Relaxed surfaces of Ti4ScN4 (I4/m)

Miller indices refer to the conventional cell with roughly a = 6.8 Å, c = 4.3 Å. A slab's termination, or an adsorbate's site, needn't be the most stable one. Unless it was free, the lattice is the bulk crystal's, which may come from another functional.

A (310) slab (20 N, 5 Sc and 20 Ti atoms), relaxed in r2SCAN:
45
Lattice="4.2122 0 0 2.1061 10.8039 0 0 0 23.8383" pbc="T T F"
Sc 4.212 2.143 7.502
N 4.212 4.373 7.534
N 4.212 8.605 7.548
N 2.106 10.741 7.516
N 2.106 6.505 7.634
Ti 2.106 4.535 7.704
Ti 2.106 8.599 7.651
Ti 4.212 10.58 7.738
Ti 4.212 6.537 7.812
Ti 4.212 4.267 9.632
N 2.106 0.026 9.729
Ti 4.212 0.125 9.709
N 4.212 2.163 9.7
N 2.106 4.317 9.722
N 4.212 6.436 9.809
Sc 4.212 8.622 9.806
Ti 2.106 2.197 9.853
Ti 2.106 6.357 9.857
Ti 4.212 10.763 11.74
N 2.106 10.795 11.843
Ti 4.212 2.022 11.918
N 2.106 2.115 11.891
Sc 2.106 4.322 11.919
N 2.106 6.528 11.948
Ti 4.212 6.621 11.921
N 4.212 8.653 11.996
Ti 2.106 8.684 12.098
Sc 4.212 0.021 14.033
N 4.212 2.207 14.029
Ti 2.106 2.286 13.981
Ti 2.106 6.446 13.985
N 2.106 4.326 14.117
N 4.212 6.481 14.138
Ti 4.212 8.518 14.129
N 2.106 8.617 14.109
Ti 4.212 4.377 14.207
Ti 4.212 2.106 16.026
Ti 2.106 4.109 16.134
Ti 2.106 8.867 16.101
Ti 2.106 0.044 16.187
N 2.106 2.138 16.204
N 4.212 0.038 16.29
N 4.212 4.271 16.304
Sc 4.212 6.5 16.337
N 4.212 8.706 16.322

A (001) slab (20 N, 5 Sc and 20 Ti atoms), relaxed in r2SCAN:
45
Lattice="6.833 0 0 0 6.833 0 0 0 23.3244" pbc="T T F"
Sc 0 0 7.362
N 4.729 0.732 7.374
N 0.732 2.104 7.374
N 6.101 4.729 7.374
N 2.104 6.101 7.374
Ti 2.648 1.22 7.558
Ti 5.613 2.648 7.558
Ti 1.22 4.185 7.558
Ti 4.185 5.613 7.558
Ti 4.683 0.751 9.545
Ti 0.751 2.15 9.545
Ti 6.082 4.683 9.545
Ti 2.15 6.082 9.545
N 2.709 1.324 9.565
N 5.509 2.709 9.565
Sc 3.417 3.417 9.597
N 1.324 4.124 9.565
N 4.124 5.509 9.565
Sc 0 0 11.662
N 4.75 0.712 11.662
Ti 2.641 1.228 11.662
N 0.712 2.083 11.662
Ti 5.605 2.641 11.662
Ti 1.228 4.192 11.662
N 6.121 4.75 11.662
Ti 4.192 5.605 11.662
N 2.083 6.121 11.662
Sc 3.417 3.417 13.727
Ti 4.683 0.751 13.779
N 2.709 1.324 13.759
Ti 0.751 2.15 13.779
N 5.509 2.709 13.759
N 1.324 4.124 13.759
Ti 6.082 4.683 13.779
N 4.124 5.509 13.759
Ti 2.15 6.082 13.779
Ti 2.648 1.22 15.766
Ti 5.613 2.648 15.766
Ti 1.22 4.185 15.766
Ti 4.185 5.613 15.766
Sc 0 0 15.962
N 4.729 0.732 15.95
N 0.732 2.104 15.95
N 6.101 4.729 15.95
N 2.104 6.101 15.95
